Relaxed structures from a DFT study of F at the asymmetric 52.2° grain boundary (3 -4 0)/(2 -11 10) (Σ75) in CsCl-type NiAl

They can include metastable forms and reference structures, such as a clean host or a free molecule. Learned potentials proposed many of the starting structures, and made any amorphous part.

A form of the boundary (Al157F8Ni157), relaxed in r2SCAN:
322
Lattice="8.5913 0 0.0084 -2.8638 14.3188 -0.0062 1.5435 -5.6251 31.3721" pbc="T T T"
Al 0 0 0
Al 0.033 14.311 0.005
Ni -1.429 12.329 0.368
Ni 1.437 12.335 0.366
Ni 4.313 12.338 0.35
Al 0.01 10.322 0.566
Al 2.883 10.331 0.571
Al 5.735 10.321 0.56
Ni -1.42 8.286 0.805
Ni 1.439 8.318 0.818
Ni 4.294 8.293 0.828
Al 0.012 6.288 1.149
Al 2.836 6.29 1.155
Al 5.725 6.287 1.156
Ni 1.436 4.27 1.42
Ni 4.259 4.275 1.421
Ni 7.147 4.265 1.423
Al -0.005 2.251 1.694
Al 2.856 2.253 1.689
Al 5.698 2.255 1.659
Ni 1.435 0.292 2.107
Ni 4.314 0.278 2.138
Ni 7.133 0.274 2.132
Al 2.871 12.617 2.342
Al -0.009 12.614 2.38
Al 5.766 12.626 2.377
Ni -1.423 10.561 2.541
Ni 1.439 10.592 2.552
Ni 4.336 10.617 2.575
Al 0.011 8.568 2.803
Al 2.898 8.587 2.77
Al 5.717 8.574 2.764
Ni 4.248 6.57 3.124
Ni 7.216 6.558 3.148
Ni 1.388 6.56 3.217
Al -0.032 4.542 3.376
Al 2.842 4.542 3.436
Al 5.709 4.571 3.368
Ni 7.07 2.533 3.618
Ni 1.451 2.54 3.725
Ni 4.284 2.541 3.686
Al -0.019 0.545 4.156
Al 2.878 0.601 4.161
Ni 4.324 12.827 4.338
Al 5.713 0.514 4.375
Ni 1.425 12.862 4.355
Al 2.868 10.916 4.531
Ni 1.559 8.843 4.648
Al 0.018 10.827 4.55
Al 5.841 10.901 4.568
Ni -1.341 12.984 4.55
Ni -1.513 8.831 4.658
Ni 4.32 8.898 4.792
Al 5.708 6.895 4.98
Al 2.863 6.851 5.114
Ni 1.338 4.769 5.33
Ni 4.325 4.916 5.325
Ni 7.094 4.922 5.376
Al -0.032 6.903 5.359
Al -0.155 2.868 5.55
Al 5.658 2.949 5.625
Al 2.876 2.834 5.873
Ni 1.302 0.826 6.278
Ni 0.071 9.129 6.442
Ni 4.304 10.927 6.399
Al 3.278 -0.817 6.537
Ni 1.46 11.22 6.477
Al 5.62 12.973 6.476
Ni 5.875 -1.077 6.552
Ni -1.158 11.383 6.569
Al 2.663 9.226 6.713
Al 6.058 9.201 6.838
Ni 4.695 1.239 6.94
Al 7.225 0.952 7.031
F 2.918 6.859 6.963
Al 5.976 5.596 7.443
Ni 1.017 3.089 7.451
Ni 6.987 3.308 7.501
Al 2.286 5.157 7.505
Ni -0.156 5.331 7.523
F 5.693 7.466 7.459
Ni 4.338 3.882 7.592
Al 0.333 7.529 8.053
F 2.905 8.742 8.391
Al -0.217 10.201 8.434
Ni 5.832 10.954 8.517
Al 3.46 11.585 8.472
Al 1.611 -1.46 8.645
Ni 1.121 12.277 8.647
Ni 7.827 -0.733 8.814
Ni 3.075 0.52 8.814
Al 5.468 -0.135 8.855
Al 0.777 1.223 8.93
Al 4.692 2.383 9.28
F 4.166 6.978 9.301
Ni 7.018 1.778 9.381
Ni 2.402 3.239 9.415
Al -0.093 3.792 9.471
Ni 6.121 4.368 9.606
Al 3.848 5.212 9.677
Ni 1.301 5.834 9.739
Al -1.139 6.377 9.883
Al 2.697 7.852 9.976
Ni 0.175 8.49 10.215
Al 6.408 9.268 10.211
Al 1.659 10.589 10.433
Ni 4.097 10.077 10.475
Ni -0.713 11.274 10.535
Ni 5.966 -1.746 10.719
Al 5.519 11.978 10.664
Al 3.592 -1.044 10.789
Ni 1.256 -0.341 10.815
Al 7.467 0.218 11.082
Ni 5.105 0.861 11.146
Al 2.734 1.577 11.143
Ni 0.368 2.205 11.297
Al 6.549 2.855 11.473
Ni 4.168 3.574 11.484
Al 1.782 4.22 11.561
Ni -0.593 4.834 11.66
Al 5.602 5.561 11.766
Ni 3.141 6.196 11.92
Al 0.789 6.877 11.94
Ni 6.988 7.606 12.007
Al 4.606 8.264 12.103
Ni 2.24 8.906 12.104
Al -0.189 9.623 12.335
Ni 6.014 10.308 12.463
Al 3.606 10.966 12.588
Ni 1.218 11.641 12.627
Al 1.715 -2 12.711
Ni 7.92 -1.378 12.889
Al 5.545 -0.721 12.961
Ni 3.184 -0.011 12.994
Al 0.797 0.615 13.114
Ni 7.001 1.249 13.297
Al 4.621 1.952 13.327
Ni 2.236 2.607 13.378
Al -0.149 3.264 13.508
Ni 6.058 3.947 13.601
Al 3.671 4.61 13.693
Ni 1.28 5.273 13.753
Al 7.479 5.958 13.847
Ni 5.098 6.648 13.911
Al 2.699 7.309 14.031
Ni 0.315 7.97 14.095
Al 6.516 8.644 14.229
Ni 4.13 9.305 14.342
Al 1.739 9.97 14.389
Ni -0.652 10.669 14.505
Al 5.551 11.312 14.658
Ni 6.013 -2.341 14.783
Al 3.639 -1.647 14.824
Ni 1.251 -0.993 14.921
Al 7.463 -0.346 15.083
Ni 5.083 0.336 15.165
Al 2.693 1.006 15.227
Ni 0.309 1.655 15.324
Al 6.514 2.341 15.442
Ni 4.122 3.003 15.51
Al 1.741 3.662 15.596
Ni -0.645 4.343 15.685
Al 5.561 5.025 15.773
Ni 3.18 5.683 15.859
Al 0.787 6.345 15.927
Ni 6.993 7.031 16.046
Al 4.608 7.68 16.142
Ni 2.218 8.351 16.205
Al -0.161 9.033 16.287
Ni 6.051 9.679 16.448
Al 3.663 10.334 16.545
Ni 1.289 11.027 16.586
Al 1.751 -2.626 16.711
Ni 7.953 -1.983 16.864
Al 5.563 -1.283 16.981
Ni 3.172 -0.619 17.027
Al 0.786 0.042 17.141
Ni 6.987 0.716 17.274
Al 4.603 1.377 17.339
Ni 2.204 2.038 17.459
Al -0.177 2.728 17.522
Ni 6.022 3.413 17.616
Al 3.631 4.076 17.677
Ni 1.244 4.739 17.768
Al 7.45 5.423 17.861
Ni 5.066 6.079 17.991
Al 2.68 6.734 18.042
Ni 0.301 7.437 18.073
Al 6.505 8.072 18.255
Ni 4.118 8.697 18.375
Al 1.757 9.407 18.409
Ni -0.618 10.064 18.48
Ni 6.084 -2.955 18.743
Al 5.587 10.686 18.658
Al 3.696 -2.28 18.782
Ni 1.288 -1.621 18.906
Al 7.491 -0.936 19.034
Ni 5.062 -0.219 19.265
Al 2.696 0.422 19.266
Ni 0.313 1.08 19.363
Al 6.513 1.809 19.429
Ni 4.161 2.491 19.449
Al 1.7 3.125 19.603
Ni 7.895 3.852 19.709
Al 5.52 4.467 19.808
Ni 3.134 5.112 19.885
Al 0.753 5.831 19.896
Ni 6.934 6.481 20.072
Al 4.568 7.11 20.226
Ni 2.197 7.825 20.223
Al -0.165 8.469 20.287
Ni 6.046 9.028 20.555
Al 3.71 9.731 20.58
Ni 1.336 10.433 20.65
Al 1.782 -3.292 20.705
Ni 8.015 -2.587 20.834
Al 5.643 -1.903 20.937
Ni 3.205 -1.391 20.894
Al 0.894 -0.581 21.158
Ni 7.127 0.196 21.154
Al 4.605 0.834 21.393
Al -0.15 2.309 21.478
Ni 6.001 2.852 21.63
Al 3.454 3.474 21.692
Ni 1.181 4.318 21.764
Al 7.395 4.894 21.898
Ni 4.899 5.448 21.954
Ni 0.284 6.908 21.988
F 3.135 1.708 22.068
Al 2.61 6.303 22.089
Al 6.525 7.463 22.439
Al 1.833 8.822 22.515
Ni 4.227 8.166 22.555
Ni -0.525 9.419 22.555
Ni 6.181 -3.591 22.722
Al 5.691 10.147 22.725
Al 3.842 -2.899 22.897
Ni 1.47 -2.268 22.852
Al 7.519 -1.515 22.935
F 4.397 -0.056 22.979
Al 6.969 1.157 23.316
Ni 7.457 3.356 23.846
Ni 2.964 4.804 23.777
F 1.608 1.221 23.911
Al 1.326 3.09 23.926
Al 5.016 3.529 23.864
Ni 0.315 5.378 23.869
Ni 6.285 5.597 23.918
Al 0.077 7.735 24.338
F 4.384 1.827 24.406
Ni 2.607 7.447 24.429
Al 1.244 -0.515 24.531
Al 4.639 -0.539 24.656
Ni 8.46 -2.697 24.801
Al 4.023 9.503 24.832
Ni 1.427 9.763 24.817
Al 1.682 -4.287 24.893
Ni 5.842 -2.534 24.893
Ni 7.23 -0.442 24.927
Ni 2.997 -2.241 24.97
Ni 6 7.86 25.091
Al 4.426 5.852 25.496
Al 1.644 5.737 25.744
Al 7.457 5.819 25.819
Al 7.334 1.784 26.01
Ni 0.207 3.764 25.993
Ni 2.976 3.771 26.044
Ni 5.963 3.917 26.039
Al 4.438 1.835 26.255
Al 1.594 1.792 26.39
Ni 2.982 -0.212 26.578
Ni 5.743 -0.157 26.721
Ni 8.815 -0.145 26.711
Ni 8.643 -4.298 26.819
Al 1.461 -2.215 26.801
Al 4.434 -2.229 26.838
Al 7.284 -2.141 26.819
Ni 5.877 -4.176 27.014
Ni 2.978 -4.141 27.031
Al 1.589 8.172 26.994
Al 4.424 8.085 27.208
Al 7.321 8.142 27.213
Ni 5.851 6.146 27.644
Ni 3.018 6.146 27.683
Ni 0.232 6.153 27.751
Al 4.46 4.144 27.933
Al 1.593 4.115 28.001
Al 7.334 4.144 27.994
Ni 0.086 2.129 28.221
Ni 3.054 2.117 28.245
Ni 5.914 2.126 28.152
Al 1.585 0.113 28.605
Al 4.403 0.099 28.599
Al 7.291 0.118 28.566
Ni 2.966 -1.931 28.794
Ni 5.863 -1.905 28.817
Ni 8.725 -1.875 28.828
Al 1.536 -3.94 28.993
Al 4.431 -3.93 29.027
Al 7.311 -3.928 28.989
Ni 0.169 8.413 29.237
Ni 2.988 8.409 29.231
Ni 5.867 8.395 29.262
Al 1.604 6.432 29.711
Al 4.446 6.433 29.68
Al 7.307 6.435 29.675
Ni 0.155 4.421 29.946
Ni 3.043 4.412 29.948
Ni 5.865 4.416 29.949
Al 1.577 2.4 30.213
Al 4.466 2.397 30.214
Al 7.29 2.398 30.22
Ni 3.008 0.394 30.541
Ni 5.863 0.369 30.552
Ni 8.722 0.4 30.564
Al 1.567 -1.635 30.809
Al 4.419 -1.645 30.798
Al 7.292 -1.636 30.803
Ni 2.989 -3.651 31.019
Ni 5.865 -3.649 31.003
Ni 8.731 -3.643 31.001
Al 4.405 8.694 31.358

A form of the boundary (Al157F8Ni157), relaxed in r2SCAN:
322
Lattice="8.5913 0 0.0041 -2.8638 14.3188 -0.0075 1.5467 -5.6402 31.3816" pbc="T T T"
Al 0 0 0
Al 0.018 14.305 0.004
Ni -1.428 12.331 0.368
Ni 1.435 12.335 0.367
Ni 4.317 12.339 0.351
Al 0.008 10.323 0.561
Al 2.884 10.333 0.568
Al 5.74 10.322 0.556
Ni -1.418 8.287 0.798
Ni 1.439 8.321 0.814
Ni 4.294 8.297 0.825
Al 0.01 6.289 1.149
Al 2.836 6.292 1.155
Al 5.724 6.287 1.16
Ni 1.433 4.274 1.421
Ni 4.259 4.278 1.423
Ni 7.146 4.266 1.434
Al -0.006 2.252 1.7
Al 2.854 2.254 1.689
Al 5.696 2.255 1.662
Ni 1.434 0.294 2.107
Ni 4.314 0.278 2.137
Ni 7.132 0.274 2.136
Al 2.874 12.615 2.341
Al -0.009 12.616 2.383
Al 5.767 12.628 2.38
Ni -1.421 10.566 2.544
Ni 1.436 10.597 2.547
Ni 4.343 10.62 2.565
Al 0.008 8.57 2.792
Al 2.898 8.59 2.768
Al 5.728 8.573 2.755
Ni 4.243 6.576 3.126
Ni 7.219 6.553 3.149
Ni 1.384 6.567 3.207
Al -0.027 4.545 3.388
Al 2.844 4.541 3.428
Al 5.696 4.572 3.379
Ni 7.065 2.533 3.622
Ni 1.459 2.543 3.732
Ni 4.273 2.535 3.692
Al -0.019 0.542 4.163
Al 2.876 0.588 4.165
Ni 4.32 12.818 4.343
Al 5.713 0.511 4.382
Ni 1.439 12.849 4.355
Al 2.873 10.891 4.529
Ni 1.542 8.857 4.634
Al 0.024 10.828 4.557
Al 5.845 10.898 4.574
Ni -1.344 12.974 4.559
Ni -1.5 8.828 4.657
Ni 4.349 8.904 4.749
Al 5.706 6.89 4.974
Al 2.848 6.834 5.103
Ni 1.381 4.783 5.345
Ni 4.284 4.925 5.354
Ni 7.077 4.922 5.377
Al -0.031 6.894 5.359
Al -0.157 2.886 5.543
Al 5.646 2.952 5.623
Al 2.864 2.795 5.895
Ni 1.3 0.783 6.288
Ni 4.283 10.872 6.402
Al 3.298 -0.845 6.537
Ni 0.083 9.111 6.453
Ni 1.501 11.162 6.489
Al 5.608 12.929 6.489
Ni 5.88 -1.089 6.554
Ni -1.13 11.378 6.58
Al 2.683 9.1 6.757
Al 6.073 9.199 6.838
Ni 4.708 1.236 6.946
F 2.981 7.224 6.9
Al 7.253 0.946 7.031
Al 5.974 5.601 7.446
Ni 0.968 3.001 7.469
Ni 6.963 3.302 7.5
Al 2.244 5.043 7.54
Ni -0.161 5.305 7.51
F 5.709 7.466 7.46
Ni 4.337 3.89 7.599
Al 0.336 7.5 8.056
Al -0.216 10.183 8.444
F 2.888 8.877 8.529
Ni 5.835 10.949 8.517
Al 3.463 11.583 8.463
Al 1.615 -1.469 8.648
Ni 1.123 12.261 8.644
Ni 7.828 -0.746 8.818
Ni 3.081 0.505 8.82
Al 5.472 -0.143 8.853
Al 0.779 1.19 8.973
Al 4.69 2.378 9.279
F 4.14 6.995 9.275
Ni 7.019 1.773 9.379
Ni 2.394 3.212 9.421
Al -0.1 3.784 9.473
Ni 6.11 4.368 9.609
Al 3.838 5.222 9.665
Ni 1.297 5.828 9.727
Al 7.443 6.371 9.899
Al 2.675 7.824 10.003
Ni 0.16 8.479 10.224
Al 6.405 9.258 10.216
Ni 4.104 10.078 10.483
Al 1.648 10.588 10.453
Ni -0.717 11.262 10.542
Ni 5.964 -1.762 10.714
Al 5.519 11.969 10.669
Al 3.593 -1.058 10.793
Ni 1.259 -0.363 10.837
Al 7.465 0.208 11.083
Ni 5.102 0.849 11.144
Al 2.733 1.563 11.152
Ni 0.364 2.197 11.307
Al 6.542 2.847 11.473
Ni 4.159 3.568 11.481
Al 1.775 4.212 11.56
Ni -0.6 4.825 11.661
Al 5.592 5.554 11.767
Ni 3.136 6.186 11.921
Al 0.78 6.866 11.945
Ni 6.98 7.596 12.017
Al 4.598 8.254 12.109
Ni 2.232 8.898 12.111
Al -0.194 9.611 12.344
Ni 6.011 10.293 12.47
Al 3.603 10.957 12.592
Ni 1.214 11.633 12.642
Al 1.712 -2.015 12.721
Ni 7.919 -1.387 12.892
Al 5.542 -0.73 12.96
Ni 3.18 -0.023 12.999
Al 0.792 0.605 13.122
Ni 6.995 1.242 13.297
Al 4.615 1.943 13.327
Ni 2.23 2.599 13.381
Al -0.156 3.256 13.512
Ni 6.049 3.937 13.604
Al 3.665 4.6 13.696
Ni 1.276 5.265 13.754
Al 7.473 5.946 13.851
Ni 5.094 6.636 13.917
Al 2.695 7.298 14.036
Ni 0.31 7.958 14.102
Al 6.511 8.632 14.235
Ni 4.127 9.295 14.348
Al 1.735 9.958 14.396
Ni -0.655 10.657 14.516
Al 5.546 11.302 14.661
Ni 6.008 -2.349 14.786
Al 3.633 -1.657 14.832
Ni 1.244 -1.003 14.929
Al 7.456 -0.354 15.084
Ni 5.076 0.327 15.164
Al 2.686 0.997 15.23
Ni 0.302 1.648 15.329
Al 6.507 2.332 15.445
Ni 4.115 2.992 15.513
Al 1.735 3.653 15.6
Ni -0.651 4.333 15.689
Al 5.555 5.012 15.779
Ni 3.175 5.673 15.866
Al 0.782 6.333 15.933
Ni 6.987 7.017 16.049
Al 4.603 7.668 16.148
Ni 2.213 8.338 16.214
Al -0.166 9.019 16.294
Ni 6.045 9.668 16.449
Al 3.656 10.322 16.546
Ni 1.282 11.014 16.593
Al 1.743 -2.637 16.717
Ni 7.944 -1.992 16.862
Al 5.554 -1.292 16.982
Ni 3.162 -0.629 17.031
Al 0.778 0.033 17.143
Ni 6.979 0.707 17.277
Al 4.595 1.367 17.342
Ni 2.195 2.029 17.461
Al -0.184 2.719 17.527
Ni 6.013 3.401 17.624
Al 3.624 4.065 17.683
Ni 1.241 4.728 17.775
Al 7.445 5.409 17.867
Ni 5.059 6.066 17.997
Al 2.674 6.722 18.052
Ni 0.294 7.423 18.082
Al 6.497 8.06 18.257
Ni 4.11 8.688 18.379
Al 1.747 9.396 18.419
Ni -0.629 10.052 18.486
Ni 6.076 -2.968 18.737
Al 5.578 10.68 18.657
Al 3.686 -2.291 18.786
Ni 1.278 -1.628 18.908
Al 7.484 -0.946 19.034
Ni 5.057 -0.233 19.267
Al 2.691 0.411 19.269
Ni 0.309 1.069 19.362
Al 6.509 1.799 19.433
Ni 4.153 2.479 19.458
Al 1.698 3.111 19.612
Ni 7.889 3.84 19.717
Al 5.514 4.453 19.818
Ni 3.13 5.097 19.897
Al 0.747 5.818 19.906
Ni 6.925 6.468 20.072
Al 4.556 7.102 20.226
Ni 2.187 7.816 20.235
Al -0.175 8.457 20.295
Ni 6.031 9.029 20.542
Al 3.696 9.723 20.586
Al 1.771 -3.304 20.709
Ni 1.325 10.427 20.664
Ni 8.007 -2.597 20.837
Al 5.641 -1.922 20.926
Ni 3.185 -1.412 20.896
Al 0.884 -0.593 21.162
Ni 7.129 0.186 21.154
Al 4.614 0.841 21.376
Al -0.154 2.295 21.479
Ni 5.992 2.837 21.651
Al 3.451 3.443 21.713
Ni 1.179 4.297 21.769
Al 7.389 4.882 21.906
Ni 4.895 5.453 21.957
Ni 0.271 6.893 22
F 3.149 1.67 22.104
Al 2.599 6.287 22.099
Al 6.51 7.475 22.406
Al 1.817 8.808 22.525
Ni 4.208 8.16 22.558
Ni -0.539 9.411 22.56
Ni 6.166 -3.596 22.734
Al 5.674 10.134 22.73
F 4.402 -0.212 22.849
Al 3.826 -2.918 22.916
Ni 1.454 -2.284 22.861
Al 7.506 -1.517 22.934
Al 6.954 1.165 23.322
Al 5.046 3.622 23.839
Ni 2.953 4.775 23.78
F 1.58 1.199 23.918
Al 1.315 3.064 23.932
Ni 7.45 3.36 23.869
Ni 0.327 5.363 23.878
Ni 6.321 5.664 23.91
Al 0.037 7.719 24.347
Ni 2.581 7.429 24.433
Al 1.216 -0.534 24.541
F 4.308 1.441 24.478
Al 4.606 -0.435 24.622
Ni 8.419 -2.712 24.798
Al 3.991 9.51 24.841
Ni 1.41 9.754 24.824
Al 1.682 -4.264 24.889
Ni 5.788 -2.497 24.889
Ni 7.207 -0.446 24.925
Ni 3.006 -2.207 24.977
Ni 5.989 7.882 25.091
Al 4.426 5.87 25.484
Al 1.643 5.714 25.755
Al 7.447 5.779 25.836
Al 7.32 1.771 26.019
Ni 0.213 3.743 26.002
Ni 3.005 3.74 26.025
Ni 5.908 3.882 26.034
Al 4.441 1.831 26.275
Al 1.583 1.775 26.405
Ni 2.941 -0.238 26.63
Ni 5.747 -0.192 26.744
Ni 8.789 -0.162 26.721
Ni 8.633 -4.308 26.82
Al 1.444 -2.232 26.804
Al 4.416 -2.225 26.849
Al 7.266 -2.163 26.821
Ni 2.97 -4.153 27.035
Ni 5.85 -4.184 27.023
Al 1.576 8.154 26.996
Al 4.413 8.078 27.214
Al 7.308 8.123 27.216
Ni 5.83 6.122 27.646
Ni 3.016 6.13 27.686
Ni 0.224 6.133 27.756
Al 1.593 4.093 28
Al 4.445 4.125 27.95
Al 7.316 4.12 27.99
Ni 0.07 2.112 28.229
Ni 5.906 2.098 28.171
Ni 3.046 2.089 28.252
Al 1.562 0.092 28.623
Al 4.391 0.075 28.61
Al 7.281 0.095 28.586
Ni 2.946 -1.955 28.813
Ni 5.854 -1.932 28.832
Ni 8.71 -1.901 28.835
Al 1.522 -3.963 28.998
Al 7.298 -3.951 28.995
Al 4.416 -3.95 29.037
Ni 0.158 8.391 29.243
Ni 2.975 8.388 29.241
Ni 5.855 8.371 29.271
Al 1.593 6.41 29.716
Al 4.435 6.412 29.69
Al 7.296 6.413 29.678
Ni 0.143 4.399 29.944
Ni 3.03 4.388 29.955
Ni 5.857 4.392 29.958
Al 1.565 2.378 30.218
Al 4.454 2.373 30.224
Al 7.279 2.376 30.23
Ni 5.851 0.344 30.564
Ni 2.995 0.368 30.554
Ni 8.707 0.378 30.58
Al 1.549 -1.657 30.823
Al 4.405 -1.668 30.81
Al 7.281 -1.658 30.817
Ni 2.972 -3.674 31.028
Ni 5.854 -3.669 31.012
Ni 8.718 -3.665 31.011
Al 7.272 -5.64 31.375
